Relaxed point defects in CuLa3SiS7 (P63)

Each is one defect in a periodic cell, named by the atoms that it adds and removes. Nearby atoms may have rearranged, and its site needn't be the most stable one. Unless it was free, the lattice is the bulk crystal's, which may come from another functional.

S in place of one La atom (Cu4La11S29Si4, charge -4, atomic moments summing to 0.7 μB), loosely relaxed in r2SCAN:
48
Lattice="10.3582 0 0 5.1791 8.9705 0 0 0 11.7031" pbc="T T T"
Cu 10.3 0.029 0.014
S 5.584 6.754 0.064
La 13.04 6.862 0.091
La 8.232 7.852 0.108
S 8.159 0.663 0.164
Si 5.143 3.041 0.718
S 4.689 1.112 1.475
S 6.976 3.58 1.542
S 10.408 3.723 1.51
S 3.626 4.321 1.484
S 10.593 6.895 1.741
La 2.235 2.166 2.874
Si 10.341 5.214 2.989
S 7.286 8.18 2.967
La 7.087 0.837 3.063
La 5.774 5.682 3.092
S 13.824 7.353 3.092
Cu 5.15 8.801 3.094
S 9.721 1.931 3.335
S 8.571 5.231 4.205
S 11.864 4.663 4.39
S 5.115 2.968 4.459
S 10.768 8.161 4.759
S 1.758 1.465 5.887
S 5.637 6.742 5.924
La 8.342 7.905 5.909
Cu 5.217 8.963 5.908
S 8.265 0.725 6.046
La 9.765 3.144 6.015
La 12.95 6.913 6.001
Si 5.15 2.999 6.55
S 7.028 3.699 7.315
S 3.655 4.288 7.364
S 10.286 5.923 7.351
S 4.847 1.124 7.505
Cu 0.021 0.02 8.739
S 9.979 2.22 8.758
S 13.854 7.543 8.843
S 7.307 8.226 8.769
La 5.814 5.816 8.943
La 2.446 2.131 9.017
La 7.368 1.179 9.086
Si 10.309 5.918 9.479
S 11.931 4.766 10.179
S 10.67 7.916 10.191
S 5.158 3.05 10.312
S 8.492 5.266 10.32
S 1.741 1.344 11.681

S in place of one Cu atom (Cu3La12S29Si4, charge +3), loosely relaxed in r2SCAN:
48
Lattice="10.3582 0 0 5.1791 8.9705 0 0 0 11.7031" pbc="T T T"
S 8.474 0.694 0.125
S 1.555 1.304 0.135
S 5.508 7.003 0.115
La 9.757 3.387 0.282
La 12.89 6.767 0.305
La 8.416 7.813 0.279
Si 5.18 2.985 0.663
S 4.866 1.042 1.498
S 7.024 3.689 1.482
S 3.658 4.238 1.483
S 10.349 5.983 1.598
S 9.966 2.201 3.021
S 13.801 7.514 3.031
S 7.282 8.198 3.024
Cu 15.526 8.956 3.08
La 7.307 1.127 3.263
La 2.508 2.073 3.254
La 5.726 5.774 3.267
Si 10.354 5.977 3.726
S 5.17 2.984 4.448
S 11.89 4.714 4.465
S 8.491 5.278 4.456
S 10.68 7.937 4.481
Cu 0.007 0.012 5.942
S 8.25 0.761 6.007
S 1.725 1.458 6.003
S 5.577 6.77 6.001
La 9.799 3.217 6.05
La 13.022 6.866 6.062
La 8.255 7.843 6.066
Si 5.176 2.988 6.55
S 7.037 3.682 7.324
S 3.647 4.249 7.344
S 4.845 1.036 7.351
S 10.372 5.983 7.415
Cu 5.17 8.955 8.707
La 7.28 1.122 8.872
La 2.52 2.102 8.891
S 9.946 2.237 8.896
La 5.74 5.745 8.862
S 13.795 7.485 8.901
S 7.32 8.207 8.914
Si 10.363 5.985 9.501
S 5.185 2.984 10.275
S 11.854 4.682 10.342
S 8.483 5.334 10.311
S 10.738 7.929 10.346
S 15.53 8.969 11.073

S in place of one Cu atom (Cu3La12S29Si4, charge +1), loosely relaxed in r2SCAN:
48
Lattice="10.3582 0 0 5.1791 8.9705 0 0 0 11.7031" pbc="T T T"
S 1.953 1.667 0.123
S 5.476 6.722 0.117
S 15.428 8.89 0.079
S 8.177 0.665 0.158
La 9.832 3.268 0.191
La 8.307 7.941 0.197
La 12.888 6.747 0.276
Si 5.207 2.983 0.678
S 4.934 1.028 1.502
S 7.067 3.682 1.463
S 3.715 4.254 1.533
S 10.305 5.975 1.545
Cu 5.184 8.956 2.769
S 9.974 2.209 2.987
S 13.814 7.504 3.031
S 7.303 8.197 2.983
La 2.511 2.085 3.124
La 7.328 1.118 3.201
La 5.762 5.766 3.182
Si 10.348 5.976 3.663
S 5.178 2.978 4.444
S 11.878 4.717 4.44
S 8.502 5.278 4.454
S 10.678 7.926 4.456
Cu 0.008 0.01 5.922
S 8.256 0.754 5.985
S 1.717 1.454 5.957
S 5.578 6.773 5.968
La 9.809 3.195 6.067
La 13.036 6.869 6.062
La 8.233 7.869 6.06
Si 5.171 2.983 6.545
S 7.031 3.675 7.329
S 3.646 4.246 7.347
S 4.84 1.036 7.36
S 10.341 5.999 7.388
La 7.294 1.098 8.897
S 9.936 2.21 8.945
La 5.731 5.771 8.884
S 13.796 7.492 8.919
S 7.284 8.224 8.936
La 2.507 2.101 8.957
Cu 15.514 8.959 8.987
Si 10.321 6.002 9.48
S 5.205 2.996 10.284
S 11.84 4.719 10.275
S 8.475 5.331 10.318
S 10.698 7.938 10.316

S in place of one Cu atom (Cu3La12S29Si4, charge +2, atomic moments summing to 0.7 μB), loosely relaxed in r2SCAN:
48
Lattice="10.3582 0 0 5.1791 8.9705 0 0 0 11.7031" pbc="T T T"
S 8.27 0.708 0.146
S 1.795 1.527 0.142
S 5.515 6.798 0.119
La 9.774 3.335 0.225
La 8.366 7.865 0.231
La 12.905 6.766 0.262
Si 5.191 2.983 0.658
S 4.907 1.035 1.492
S 7.036 3.694 1.463
S 3.673 4.236 1.489
S 10.335 5.982 1.56
S 9.966 2.201 3.008
S 13.811 7.513 3.029
S 7.287 8.196 3.009
Cu 5.177 8.958 3.023
La 7.318 1.126 3.214
La 2.51 2.077 3.18
La 5.738 5.769 3.199
Si 10.352 5.978 3.684
S 5.176 2.983 4.435
S 11.883 4.716 4.447
S 8.496 5.28 4.444
S 10.68 7.931 4.462
Cu 0.006 0.01 5.983
S 8.251 0.757 6.002
S 1.718 1.457 5.984
S 5.582 6.771 5.977
La 9.804 3.204 6.06
La 13.03 6.869 6.062
La 8.244 7.859 6.063
Si 5.175 2.985 6.537
S 4.845 1.036 7.35
S 7.035 3.673 7.321
S 3.648 4.247 7.335
S 10.357 5.989 7.389
La 7.281 1.103 8.908
La 2.506 2.1 8.911
S 9.932 2.223 8.928
La 5.735 5.758 8.864
S 13.797 7.482 8.91
S 7.305 8.214 8.934
Cu 15.523 8.956 8.958
Si 10.346 5.99 9.478
S 5.185 2.988 10.267
S 11.848 4.698 10.297
S 8.478 5.334 10.295
S 10.717 7.93 10.32
S 15.505 8.947 11.435

S in place of one Si atom (Cu4La12S29Si3, charge +1, atomic moments summing to 0.7 μB), loosely relaxed in r2SCAN:
48
Lattice="10.3582 0 0 5.1791 8.9705 0 0 0 11.7031" pbc="T T T"
Cu 0.004 0.007 0.071
S 8.245 0.752 0.109
S 1.717 1.463 0.106
S 5.586 6.765 0.101
La 9.771 3.159 0.159
La 13.08 6.877 0.175
La 8.216 7.899 0.165
Si 5.18 2.986 0.695
S 4.862 1.036 1.514
S 7.033 3.694 1.487
S 3.644 4.24 1.502
S 10.352 5.969 1.537
S 9.968 2.212 3.026
S 13.795 7.515 3.033
S 7.293 8.19 3.026
Cu 5.172 8.957 2.995
La 7.32 1.136 3.09
La 2.51 2.056 3.093
La 5.699 5.777 3.083
S 10.359 5.982 3.625
S 5.184 2.994 4.431
S 8.492 5.285 4.445
S 11.903 4.677 4.49
S 10.701 7.988 4.51
Cu 0.01 0.007 5.902
S 5.596 6.762 5.942
S 8.247 0.751 5.958
S 1.719 1.468 5.955
La 9.791 3.169 6.085
La 13.066 6.886 6.096
La 8.223 7.888 6.085
Si 5.183 2.994 6.532
S 7.039 3.692 7.321
S 3.654 4.248 7.346
S 4.861 1.045 7.353
S 10.364 5.984 7.391
Cu 5.18 8.963 8.848
S 9.953 2.202 8.884
S 13.828 7.508 8.891
S 7.296 8.218 8.887
La 7.297 1.103 8.967
La 2.503 2.101 8.975
La 5.756 5.767 8.968
Si 10.358 5.98 9.494
S 5.181 2.983 10.295
S 11.869 4.718 10.324
S 8.505 5.298 10.304
S 10.695 7.915 10.337

La in place of one S atom (Cu4La13S27Si4, charge +1, atomic moments summing to 1.1 μB), relaxed in r2SCAN:
48
Lattice="10.3582 0 0 5.1791 8.9705 0 0 0 11.7031" pbc="T T T"
S 5.475 6.791 0.038
Cu 10.303 0.037 0.071
S 8.22 0.867 0.103
S 1.703 1.417 0.15
La 12.907 6.977 0.142
La 9.841 3.266 0.239
La 8.196 7.783 0.239
Si 5.15 3.01 0.698
S 3.502 4.19 1.347
S 4.844 1.061 1.502
S 6.972 3.81 1.564
S 10.312 5.974 1.663
La 5.254 5.903 2.865
Cu 10.32 0.127 3.017
S 13.684 7.729 2.956
S 7.21 8.126 3.022
La 2.489 2.061 3.083
S 9.924 2.405 3.124
La 7.221 1.16 3.164
Si 10.427 5.873 3.847
S 5.107 3.008 4.449
La 7.743 4.465 4.401
S 12.228 4.763 4.429
S 10.793 7.938 4.505
S 5.699 6.658 5.832
Cu 5.334 8.908 5.832
S 1.919 1.36 5.912
S 8.448 0.807 5.978
La 8.379 7.879 6.034
La 13.105 6.953 6.086
La 10.25 3.164 6.164
Si 5.163 3.003 6.571
S 7.097 3.724 7.22
S 4.955 1.062 7.4
S 3.665 4.239 7.429
S 10.37 5.978 7.354
Cu 5.235 8.96 8.824
La 7.427 1.171 8.946
S 10.094 2.208 8.923
La 5.766 5.793 8.943
S 13.84 7.553 8.876
S 7.333 8.191 8.869
La 2.616 2.042 9.083
Si 10.331 5.992 9.47
S 5.303 3.013 10.309
S 11.873 4.768 10.281
S 8.489 5.26 10.264
S 10.622 7.96 10.265

La in place of one S atom (Cu4La13S27Si4, charge +3), loosely relaxed in r2SCAN:
48
Lattice="10.3582 0 0 5.1791 8.9705 0 0 0 11.7031" pbc="T T T"
La 12.897 7.021 0.043
S 8.214 0.887 0.088
S 5.402 6.725 0.09
Cu 15.453 8.953 0.083
S 1.68 1.337 0.185
La 9.858 3.207 0.228
La 8.145 7.73 0.228
Si 5.11 2.93 0.675
S 3.395 4.049 1.269
S 4.852 0.983 1.511
S 6.911 3.804 1.53
S 10.028 5.818 1.843
La 4.862 5.714 2.944
S 13.58 7.745 2.875
Cu 10.309 0.016 3.023
La 2.507 1.942 3.075
S 9.944 2.31 3.143
S 7.136 7.877 3.063
La 7.229 1.192 3.158
La 7.809 5.111 3.902
Si 10.635 5.815 3.921
S 5.278 3.112 4.412
S 12.408 4.741 4.391
S 10.745 7.87 4.57
S 5.76 6.699 5.844
Cu 5.349 8.919 5.823
S 1.903 1.415 5.93
S 8.448 0.806 5.958
La 10.141 3.153 6.133
La 13.118 6.979 6.2
La 8.419 8.018 6.324
Si 5.287 3.111 6.541
S 7.222 3.861 7.093
S 5.032 1.163 7.363
S 3.749 4.286 7.415
S 10.4 5.947 7.367
Cu 0.085 0.038 8.846
La 7.469 1.25 8.939
S 10.134 2.249 8.886
S 13.869 7.608 8.9
La 5.788 5.793 8.98
S 7.343 8.231 8.961
La 2.656 2.111 9.105
Si 10.321 5.964 9.485
S 5.317 2.982 10.295
S 11.873 4.757 10.309
S 8.486 5.219 10.281
S 10.584 7.941 10.255

La in place of one S atom (Cu4La13S27Si4, charge +5), loosely relaxed in r2SCAN:
48
Lattice="10.3582 0 0 5.1791 8.9705 0 0 0 11.7031" pbc="T T T"
La 9.822 3.134 0.094
La 8.184 7.838 0.144
Cu 10.305 0.001 0.195
S 8.202 0.804 0.183
S 5.512 6.764 0.158
S 1.698 1.405 0.251
Si 5.148 3.024 0.729
S 3.511 4.2 1.411
S 4.872 1.071 1.517
S 10.537 6.052 1.486
S 7.038 3.85 1.662
S 13.478 7.544 2.85
La 2.562 2.045 3.115
La 5.249 5.727 3.098
S 7.28 7.854 3.129
Cu 0.145 0.118 3.172
La 7.151 1.237 3.217
S 9.853 2.351 3.176
Si 11.664 6.538 3.267
La 8.914 5.13 3.48
S 5.087 3.023 4.445
S 11.886 4.765 4.393
S 10.582 7.863 4.458
Cu 5.175 8.905 5.836
S 1.71 1.43 5.928
S 5.554 6.703 5.908
S 8.249 0.69 5.98
La 8.174 7.994 6.275
La 9.853 2.985 6.426
La 12.994 6.841 6.355
Si 5.157 3.016 6.564
S 7.068 3.744 7.19
S 10.191 5.906 7.284
S 4.869 1.073 7.389
S 3.642 4.226 7.432
S 13.853 7.545 8.924
Cu 5.217 8.937 8.898
La 7.269 1.134 9.021
S 9.993 2.132 9.018
La 5.777 5.739 8.991
S 7.298 8.212 8.965
La 2.601 2.094 9.109
Si 10.248 5.943 9.421
S 11.824 4.709 10.166
S 10.608 7.91 10.179
S 8.454 5.247 10.329
S 5.295 3.038 10.355
La 13.027 6.901 11.612

La in place of one S atom (Cu4La13S27Si4, charge -1), loosely relaxed in r2SCAN:
48
Lattice="10.3582 0 0 5.1791 8.9705 0 0 0 11.7031" pbc="T T T"
S 5.499 6.797 0.017
Cu 10.305 0.04 0.067
S 8.209 0.832 0.127
S 1.691 1.444 0.125
La 12.944 6.946 0.217
La 8.194 7.832 0.227
La 9.804 3.249 0.254
Si 5.147 3.008 0.681
S 3.519 4.198 1.347
S 4.842 1.067 1.496
S 6.966 3.797 1.534
S 10.24 5.948 1.7
La 5.325 5.913 2.839
Cu 10.312 0.165 3.007
S 13.714 7.732 3.025
S 7.206 8.189 2.984
La 2.473 2.083 3.097
S 9.925 2.456 3.129
La 7.231 1.162 3.184
Si 10.376 5.842 3.899
S 5.103 2.959 4.447
La 7.769 4.419 4.393
S 12.241 4.764 4.409
S 10.801 7.922 4.491
S 5.712 6.663 5.848
S 1.91 1.371 5.923
Cu 5.33 8.914 5.854
S 8.435 0.782 6.022
La 13.143 6.943 6.031
La 8.365 7.864 5.956
La 10.212 3.205 6.116
Si 5.181 2.985 6.559
S 7.105 3.699 7.236
S 4.946 1.056 7.401
S 3.687 4.241 7.404
S 10.407 6.017 7.376
Cu 5.226 8.956 8.845
La 7.415 1.126 8.938
S 10.047 2.206 8.942
La 5.789 5.803 8.905
S 13.846 7.521 8.894
S 7.338 8.204 8.87
La 2.557 2.061 9.009
Si 10.351 6.004 9.484
S 5.279 3.006 10.288
S 11.87 4.764 10.309
S 8.498 5.282 10.264
S 10.652 7.954 10.309

La in place of one S atom (Cu4La13S27Si4, charge -3), loosely relaxed in r2SCAN:
48
Lattice="10.3582 0 0 5.1791 8.9705 0 0 0 11.7031" pbc="T T T"
S 5.581 6.831 0.015
Cu 10.346 0.073 0.079
S 8.232 0.829 0.126
S 1.715 1.494 0.134
La 9.806 3.289 0.248
La 13.013 6.935 0.206
La 8.253 7.841 0.231
Si 5.169 3.036 0.691
S 3.625 4.286 1.439
S 4.816 1.105 1.49
S 7.023 3.78 1.487
S 10.467 6.011 1.531
La 5.621 6.028 2.862
Cu 10.276 0.231 3.026
S 13.79 7.66 3.042
S 7.207 8.378 2.988
La 7.209 1.077 3.118
S 9.843 2.492 3.138
La 2.427 2.196 3.151
Si 10.12 5.81 3.775
La 7.699 4.316 4.449
S 12.076 4.749 4.389
S 10.728 7.867 4.434
S 5.101 2.805 4.499
S 5.682 6.667 5.868
La 8.346 7.741 5.916
Cu 5.275 8.922 5.904
S 8.359 0.749 6.033
S 1.85 1.378 5.978
La 13.102 6.887 5.952
La 10.093 3.272 6.119
Si 5.168 2.899 6.601
S 7.067 3.65 7.309
S 3.704 4.22 7.391
S 10.468 6.041 7.392
S 4.896 0.991 7.465
Cu 5.227 8.949 8.848
S 10.007 2.192 8.948
La 5.807 5.797 8.904
S 13.864 7.493 8.881
S 7.344 8.199 8.868
La 7.394 1.081 8.957
La 2.512 2.074 8.983
Si 10.425 6.021 9.487
S 8.546 5.309 10.229
S 5.243 3.024 10.296
S 11.918 4.738 10.297
S 10.698 7.979 10.307

La in place of one S atom (Cu4La13S27Si4, charge +2, atomic moments summing to 0.6 μB), loosely relaxed in r2SCAN:
48
Lattice="10.3582 0 0 5.1791 8.9705 0 0 0 11.7031" pbc="T T T"
S 5.456 6.76 0.047
Cu 10.297 0.013 0.063
S 8.221 0.871 0.084
La 12.959 6.99 0.057
S 1.693 1.378 0.168
La 9.848 3.226 0.232
La 8.164 7.751 0.266
Si 5.093 2.962 0.671
S 3.427 4.126 1.322
S 4.812 1.015 1.5
S 6.91 3.789 1.48
S 9.911 5.781 1.925
La 5.095 5.805 2.893
S 13.614 7.706 2.876
Cu 10.298 0.047 3.019
La 7.217 1.151 3.092
La 2.487 1.996 3.097
S 9.915 2.317 3.132
S 7.17 7.999 3.077
Si 10.481 5.965 4.015
La 7.846 4.646 4.091
S 5.183 3.061 4.413
S 12.246 4.792 4.444
S 10.818 8.023 4.547
S 5.721 6.684 5.827
Cu 5.35 8.925 5.815
S 8.466 0.842 5.944
S 1.926 1.39 5.931
La 13.145 6.993 6.144
La 8.415 7.91 6.126
La 10.234 3.202 6.174
Si 5.24 3.056 6.541
S 7.181 3.809 7.121
S 5.01 1.115 7.373
S 3.723 4.263 7.411
S 10.425 6.006 7.399
Cu 0.092 0.018 8.814
La 7.457 1.224 8.93
S 10.126 2.231 8.908
La 5.798 5.793 8.939
S 13.87 7.593 8.885
S 7.357 8.2 8.884
La 2.659 2.051 9.079
Si 10.34 5.997 9.511
S 5.284 2.989 10.285
S 11.873 4.759 10.323
S 8.496 5.243 10.282
S 10.613 7.956 10.323

La in place of one S atom (Cu4La13S27Si4, charge +4, atomic moments summing to 0.5 μB), loosely relaxed in r2SCAN:
48
Lattice="10.3582 0 0 5.1791 8.9705 0 0 0 11.7031" pbc="T T T"
La 9.812 3.15 0.123
Cu 10.311 0.002 0.182
S 8.206 0.797 0.176
S 1.695 1.41 0.23
S 5.522 6.764 0.157
La 8.199 7.845 0.153
Si 5.148 3.019 0.732
S 3.501 4.194 1.418
S 4.855 1.064 1.525
S 10.572 6.042 1.452
S 7.021 3.814 1.613
S 13.515 7.529 2.93
Cu 0.086 0.059 3.132
La 2.527 2.042 3.122
S 9.866 2.316 3.15
La 5.273 5.679 3.106
S 7.269 7.877 3.12
La 7.174 1.228 3.189
Si 11.637 6.472 3.254
La 8.857 5.304 3.483
S 11.897 4.739 4.421
S 10.583 7.845 4.446
S 5.088 2.986 4.453
Cu 5.178 8.907 5.845
S 1.709 1.429 5.943
S 5.584 6.706 5.931
S 8.249 0.698 5.982
La 13.01 6.847 6.31
La 8.195 7.991 6.286
La 9.841 3.02 6.35
Si 5.157 3.011 6.568
S 7.058 3.734 7.22
S 10.224 5.918 7.312
S 4.865 1.072 7.404
S 3.643 4.232 7.428
S 13.844 7.539 8.92
Cu 5.201 8.952 8.89
La 7.279 1.138 9.013
S 9.985 2.16 8.997
La 5.769 5.743 8.996
S 7.288 8.219 8.975
La 2.575 2.105 9.097
Si 10.276 5.956 9.437
S 11.842 4.714 10.19
S 10.623 7.926 10.195
S 5.264 3.027 10.349
S 8.47 5.265 10.331
La 13.037 6.908 11.65

La in place of one S atom (Cu4La13S27Si4, charge -2, atomic moments summing to 0.5 μB), relaxed in r2SCAN:
48
Lattice="10.3582 0 0 5.1791 8.9705 0 0 0 11.7031" pbc="T T T"
S 5.558 6.828 0.005
Cu 10.337 0.069 0.071
S 8.227 0.828 0.131
S 1.715 1.484 0.124
La 9.814 3.273 0.248
La 12.99 6.938 0.218
La 8.237 7.855 0.206
Si 5.171 3.04 0.69
S 3.592 4.26 1.413
S 4.834 1.102 1.494
S 7.013 3.792 1.514
S 10.376 5.998 1.578
La 5.503 6 2.839
Cu 10.292 0.202 3.014
S 13.757 7.689 3.043
S 7.216 8.3 2.97
La 2.445 2.152 3.13
S 9.878 2.464 3.145
La 7.211 1.109 3.162
Si 10.204 5.81 3.803
S 12.117 4.755 4.405
S 10.747 7.878 4.439
S 5.086 2.859 4.48
La 7.71 4.307 4.46
S 5.69 6.656 5.844
S 1.874 1.36 5.946
La 8.353 7.778 5.933
Cu 5.292 8.914 5.889
S 8.388 0.766 6.03
La 13.118 6.914 5.979
La 10.165 3.257 6.163
Si 5.162 2.918 6.587
S 7.072 3.648 7.287
S 4.902 1.004 7.444
S 3.69 4.226 7.39
S 10.465 6.053 7.389
La 7.393 1.087 8.944
La 5.801 5.802 8.888
S 13.857 7.502 8.886
S 7.34 8.208 8.87
Cu 5.224 8.954 8.852
La 2.518 2.077 8.982
S 10.008 2.198 8.966
Si 10.406 6.022 9.483
S 8.537 5.305 10.235
S 5.261 3.024 10.297
S 11.904 4.753 10.304
S 10.693 7.972 10.314

La in place of one Cu atom (Cu3La13S28Si4, charge +2), loosely relaxed in r2SCAN:
48
Lattice="10.3582 0 0 5.1791 8.9705 0 0 0 11.7031" pbc="T T T"
S 7.965 0.843 0.155
S 1.921 1.676 0.158
S 5.655 6.482 0.156
La 9.745 3.356 0.333
La 12.942 6.765 0.33
La 8.387 7.815 0.33
Si 5.177 2.986 0.748
S 4.838 1.042 1.582
S 7.028 3.662 1.586
S 3.669 4.253 1.586
S 10.366 5.985 1.618
S 9.967 2.201 3.025
S 13.81 7.522 3.031
S 7.286 8.202 3.026
Cu 5.175 8.959 2.998
La 7.288 1.12 3.173
La 2.512 2.095 3.18
La 5.741 5.752 3.17
Si 10.359 5.981 3.746
S 5.175 2.982 4.47
S 11.892 4.723 4.5
S 8.498 5.281 4.479
S 10.68 7.936 4.508
Cu 10.364 0.015 5.69
S 8.257 0.765 5.985
S 1.72 1.454 5.98
S 5.575 6.777 5.971
La 9.803 3.2 6.071
La 13.039 6.888 6.088
La 8.234 7.858 6.076
Si 5.176 2.987 6.558
S 4.83 1.042 7.385
S 7.041 3.664 7.353
S 3.668 4.269 7.374
S 10.363 5.99 7.416
Cu 15.525 8.967 8.15
S 9.959 2.174 8.926
S 13.851 7.534 8.943
S 7.25 8.231 8.933
La 7.21 1.152 8.985
La 2.582 2.157 8.986
La 5.759 5.678 8.976
Si 10.358 5.984 9.504
S 5.184 2.993 10.338
S 11.849 4.704 10.344
S 8.499 5.318 10.319
S 10.715 7.912 10.359
La 0.005 0.009 10.939

Cu in place of one S atom (Cu5La12S27Si4, charge +1), loosely relaxed in r2SCAN:
48
Lattice="10.3582 0 0 5.1791 8.9705 0 0 0 11.7031" pbc="T T T"
Cu 10.356 0.018 0.083
S 8.246 0.792 0.122
S 1.738 1.442 0.132
La 9.841 3.2 0.091
S 5.558 6.774 0.117
La 13.017 6.905 0.164
La 8.231 7.821 0.206
Si 5.187 3.01 0.735
S 4.87 1.065 1.533
S 7.093 3.775 1.547
S 3.647 4.25 1.508
S 10.374 5.918 1.519
S 9.932 2.263 3.024
S 13.763 7.543 3.028
Cu 15.511 8.963 3.013
La 7.257 1.084 3.147
La 2.518 2.088 3.142
La 5.623 5.809 3.12
S 7.275 8.177 3.063
Cu 8.715 4.26 3.162
Si 10.304 5.821 3.673
S 5.18 3 4.445
S 11.964 4.687 4.471
S 10.608 7.806 4.453
S 8.255 0.778 5.944
S 5.608 6.757 5.934
Cu 15.534 8.968 5.904
S 1.717 1.453 5.973
La 9.843 3.209 6.042
La 13.013 6.888 6.066
La 8.225 7.925 6.075
Si 5.196 3.016 6.552
S 7.065 3.724 7.296
S 10.308 5.99 7.342
S 4.878 1.066 7.373
S 3.673 4.258 7.382
Cu 0.015 0.005 8.838
S 9.99 2.218 8.85
S 13.823 7.542 8.875
S 7.305 8.222 8.893
La 7.325 1.132 8.964
La 2.539 2.102 9
La 5.748 5.788 8.967
Si 10.334 5.987 9.456
S 11.892 4.746 10.236
S 5.261 3.027 10.344
S 8.491 5.283 10.255
S 10.663 7.933 10.282

Cu in place of one S atom (Cu5La12S27Si4, charge +3), loosely relaxed in r2SCAN:
48
Lattice="10.3582 0 0 5.1791 8.9705 0 0 0 11.7031" pbc="T T T"
La 12.992 6.855 0.008
S 8.196 0.746 0.155
S 1.668 1.423 0.172
S 5.519 6.74 0.166
La 8.172 7.86 0.198
Cu 15.481 8.943 0.156
Si 5.168 2.987 0.717
S 4.828 1.041 1.533
S 3.576 4.208 1.462
S 7.038 3.746 1.577
S 10.331 6.053 1.656
Cu 9.5 4.26 2.584
S 13.464 7.421 2.932
Cu 15.491 8.961 3.009
La 2.507 2.058 3.127
La 5.501 5.717 3.088
S 7.186 8.088 3.089
La 7.144 1.212 3.216
S 9.871 2.215 3.216
Si 11.479 6.491 3.393
S 5.092 3.018 4.459
S 11.96 4.77 4.499
S 10.688 8.026 4.562
S 5.56 6.734 5.92
Cu 5.18 8.95 5.885
S 8.263 0.745 5.996
S 1.702 1.47 5.977
La 8.175 7.94 6.12
La 9.815 3.149 6.154
La 13.037 6.88 6.295
Si 5.156 3.013 6.573
S 7.045 3.715 7.268
S 10.231 5.97 7.329
S 4.848 1.057 7.373
S 3.652 4.248 7.431
S 9.959 2.16 8.856
S 13.83 7.52 8.943
S 7.29 8.201 8.905
Cu 5.192 8.939 8.859
La 7.261 1.108 8.978
La 2.552 2.075 9.031
La 5.766 5.746 8.995
Si 10.265 5.982 9.444
S 11.813 4.706 10.195
S 5.236 2.994 10.328
S 8.449 5.288 10.319
S 10.615 7.92 10.267
La 9.762 3.08 11.631

Cu in place of one S atom (Cu5La12S27Si4, charge -1), loosely relaxed in r2SCAN:
48
Lattice="10.3582 0 0 5.1791 8.9705 0 0 0 11.7031" pbc="T T T"
Cu 0.013 0.022 0.067
S 8.264 0.804 0.099
S 1.755 1.441 0.095
La 9.843 3.217 0.144
S 5.581 6.778 0.115
La 13.024 6.936 0.218
La 8.251 7.837 0.209
Si 5.216 3.015 0.695
S 4.9 1.074 1.512
S 7.086 3.765 1.504
S 3.666 4.255 1.47
S 10.444 5.977 1.483
Cu 10.378 0.039 3.018
S 10.015 2.315 2.969
La 2.519 2.088 3.11
S 13.826 7.585 3.066
S 7.305 8.159 3.051
La 7.287 1.255 3.205
La 5.68 5.729 3.15
Cu 8.474 4.157 3.646
Si 10.276 5.748 3.634
S 12.038 4.694 4.407
S 10.62 7.774 4.441
S 5.053 2.944 4.451
S 1.711 1.441 5.948
Cu 5.181 8.95 5.925
S 8.249 0.736 6.003
La 9.756 3.23 5.95
S 5.63 6.739 5.966
La 13.024 6.871 5.997
La 8.238 7.924 6.027
Si 5.155 3.004 6.545
S 7.019 3.704 7.305
S 10.321 6.006 7.337
S 4.855 1.056 7.377
S 3.647 4.26 7.383
Cu 0.006 0.009 8.845
La 7.337 1.133 8.938
S 9.973 2.228 8.861
La 5.745 5.787 8.946
S 13.827 7.527 8.885
S 7.299 8.22 8.883
La 2.49 2.105 8.959
Si 10.348 5.992 9.445
S 11.896 4.756 10.245
S 8.5 5.288 10.245
S 5.224 3.003 10.295
S 10.671 7.939 10.27

Cu in place of one S atom (Cu5La12S27Si4, charge +2, atomic moments summing to 0.5 μB), loosely relaxed in r2SCAN:
48
Lattice="10.3582 0 0 5.1791 8.9705 0 0 0 11.7031" pbc="T T T"
La 9.827 3.14 0.018
Cu 10.341 0.005 0.087
S 8.233 0.784 0.127
S 1.72 1.436 0.144
S 5.549 6.764 0.12
La 13.04 6.903 0.139
La 8.2 7.852 0.182
Si 5.169 3 0.717
S 4.868 1.054 1.525
S 7.064 3.773 1.534
S 3.622 4.238 1.497
S 10.202 5.854 1.582
Cu 8.923 4.343 2.861
S 13.742 7.564 3.017
Cu 15.508 8.965 3.015
La 7.252 1.126 3.142
La 2.541 2.053 3.133
S 9.933 2.283 3.072
La 5.552 5.804 3.115
S 7.261 8.151 3.077
Si 10.491 5.901 3.691
S 5.169 3.004 4.44
S 12.013 4.69 4.492
S 10.626 7.841 4.481
S 5.612 6.758 5.942
Cu 5.177 8.968 5.91
S 8.254 0.776 5.954
S 1.708 1.466 5.98
La 9.832 3.177 6.094
La 13.046 6.903 6.123
La 8.209 7.952 6.115
Si 5.192 3.017 6.549
S 7.065 3.726 7.282
S 10.306 5.988 7.349
S 4.875 1.066 7.369
S 3.672 4.259 7.384
S 9.989 2.203 8.848
S 13.823 7.535 8.901
S 7.305 8.219 8.905
Cu 5.195 8.963 8.851
La 7.31 1.135 8.969
La 2.55 2.102 9.009
La 5.756 5.773 8.967
Si 10.329 5.985 9.466
S 5.245 3.019 10.33
S 11.882 4.74 10.253
S 8.487 5.283 10.271
S 10.664 7.922 10.311
